Relaxed structures from a DFT study of Y in place of Hf paired with a vacancy of O at the 180° domain wall on (100) in polar orthorhombic (Pca21) Hf0.5Zr0.5O2

They can include metastable forms and reference structures, such as a clean host or a free molecule. Learned potentials proposed many of the starting structures, and made any amorphous part.

The defect with the wall at one place (Hf31O127YZr32, charge +1), relaxed in r2SCAN+rVV10:
191
Lattice="5.0629 5.039 0 -5.0629 5.039 0 0.1845 -0.3159 42.0486" pbc="T T T"
O -1.348 3.926 0.116
O 3.715 3.926 0.117
O 1.151 1.145 0.431
O 1.151 6.184 0.43
Hf -0.236 2.502 1.151
Hf -0.236 7.541 1.151
Zr -2.723 4.863 1.452
Zr 2.34 4.864 1.452
O -1.054 5.943 2.113
O 4.009 5.943 2.113
O 1.076 3.474 2.456
O 1.076 8.513 2.456
O -1.448 3.513 2.729
O -1.448 8.551 2.729
O -3.517 5.873 3.181
O 1.546 5.873 3.181
Hf -0.186 4.84 3.775
Hf 4.877 4.84 3.775
Zr 2.377 2.464 4.089
Zr 2.378 7.503 4.089
O -0.891 1.465 4.69
O -0.891 6.504 4.689
O 1.122 3.85 5.108
O 1.122 8.889 5.108
O -1.393 3.845 5.348
O 3.67 3.845 5.348
O -3.398 6.527 5.859
O 1.664 6.527 5.859
Hf -0.124 2.499 6.403
Hf -0.125 7.538 6.403
Zr -2.637 4.851 6.727
Zr 2.426 4.851 6.727
O -0.812 0.81 7.298
O -0.812 5.849 7.298
O 1.173 3.471 7.761
O 1.173 8.51 7.761
O -1.342 3.475 7.975
O -1.342 8.514 7.974
O -3.33 5.825 8.511
O 1.733 5.825 8.511
Hf -0.073 4.829 9.03
Hf -0.073 9.868 9.03
Zr 2.473 2.478 9.359
Zr 2.473 7.517 9.36
O -0.755 1.481 9.925
O -0.755 6.52 9.924
O -3.846 3.855 10.404
O 1.217 3.855 10.403
O -1.296 3.851 10.605
O 3.767 3.852 10.604
O -3.276 6.542 11.151
O 1.788 6.543 11.152
Hf -0.027 2.493 11.658
Hf -0.027 7.532 11.658
Zr -2.546 4.842 11.989
Zr 2.517 4.842 11.988
O -0.707 0.8 12.558
O -0.704 5.837 12.554
O 1.261 3.464 13.039
O 1.262 8.501 13.041
O -1.252 3.467 13.239
O -1.253 8.505 13.233
O -3.229 5.813 13.787
O 1.834 5.812 13.79
Hf 0.018 4.825 14.286
Hf 0.018 9.861 14.286
Zr -2.501 2.473 14.618
Zr 2.559 2.477 14.614
O -0.659 1.476 15.193
O -0.662 6.52 15.185
O -3.759 3.848 15.676
O 1.303 3.85 15.671
O -1.208 3.842 15.873
O 3.851 3.857 15.866
O -3.189 6.534 16.418
O 1.883 6.541 16.431
Hf 0.065 2.488 16.913
Hf 0.059 7.524 16.915
Zr -2.458 4.832 17.243
Zr 2.602 4.84 17.248
O -0.632 0.807 17.84
O -0.604 5.812 17.801
O 1.348 3.474 18.292
O 1.348 8.499 18.313
O -1.173 3.454 18.53
O -1.165 8.483 18.474
O -3.161 5.824 19.032
O 1.928 5.823 19.112
Hf 0.101 4.82 19.549
Hf 0.114 9.858 19.52
Zr -2.387 2.481 19.919
Zr 2.637 2.462 19.851
O -0.668 6.439 20.435
O -0.531 1.484 20.511
O 1.38 3.831 20.931
O -3.621 3.894 20.933
O 3.918 3.899 21.026
O -1.099 3.854 21.191
O -3.065 6.603 21.759
O 2.085 6.534 21.855
Hf 0.152 2.507 22.22
Y 0.118 7.508 22.227
Zr 2.781 4.778 22.401
Zr -2.398 4.835 22.515
O -0.612 0.815 23.193
O -0.679 5.85 23.386
O 1.393 3.762 23.612
O -3.631 3.56 23.689
O -1.105 3.4 23.763
O -1.153 8.584 23.899
O -3.219 5.922 24.274
Hf 0.158 -0.113 24.959
Hf 0.011 4.802 24.957
Zr -2.426 2.536 25.111
Zr 2.678 2.481 25.102
O 1.679 5.847 25.647
O -0.845 1.452 25.769
O -0.885 6.395 26.075
O 1.229 3.476 26.238
O 1.247 8.495 26.319
O -1.266 3.841 26.366
O 3.806 3.925 26.458
O 1.251 0.969 26.736
Zr 2.394 4.907 27.51
Hf 0.006 2.358 27.581
Zr -2.51 4.848 27.635
Hf -0.152 7.651 27.718
O 3.234 6.602 28.163
O -1.772 6.566 28.406
O 1.262 3.78 28.775
O -3.813 3.828 28.873
O -1.218 3.787 29.043
O 3.803 3.864 29.02
O 0.834 6.318 29.07
O 0.719 1.407 29.365
Zr -2.494 2.464 30.049
Zr 2.521 2.469 30.097
Hf 0.049 4.818 30.345
Hf 5.112 4.828 30.404
O 3.298 5.813 30.844
O -1.732 5.82 30.885
O 1.278 3.493 31.422
O 1.304 8.49 31.418
O -1.208 3.463 31.622
O 3.842 3.477 31.637
O 0.817 0.841 32.05
O 0.811 5.913 31.974
Zr -2.443 4.834 32.686
Zr 2.593 4.856 32.684
Hf 0.085 2.494 33.015
Hf 0.086 7.534 33.012
O -1.697 6.518 33.511
O 3.36 6.527 33.497
O -3.712 3.852 34.04
O 1.349 3.856 34.032
O -1.16 3.84 34.26
O 3.9 3.843 34.26
O 0.837 1.465 34.699
O 0.85 6.485 34.672
Zr -2.413 2.471 35.322
Zr 2.652 2.471 35.32
Hf 0.136 -0.212 35.638
Hf 0.136 4.826 35.642
O 3.417 5.838 36.149
O -1.642 5.84 36.153
O 1.403 3.475 36.663
O 1.402 8.511 36.662
O -1.111 3.479 36.908
O -1.111 8.519 36.909
O 0.913 0.827 37.307
O 0.915 5.871 37.3
Zr -2.366 4.859 37.961
Zr 2.697 4.859 37.96
Hf 0.197 2.477 38.267
Hf 0.196 7.517 38.267
O -1.531 1.45 38.822
O -1.53 6.488 38.824
O -3.604 3.809 39.285
O 1.458 3.809 39.284
O -1.064 3.844 39.559
O 3.999 3.845 39.559
O 1.077 1.367 39.879
O 1.077 6.405 39.876
Zr -2.332 2.459 40.594
Zr 2.731 2.459 40.595
Hf 0.251 -0.216 40.891
Hf 0.25 4.823 40.89
O -1.125 1.148 41.563
O -1.125 6.187 41.563
O 1.362 3.397 41.898
O 1.362 8.435 41.898
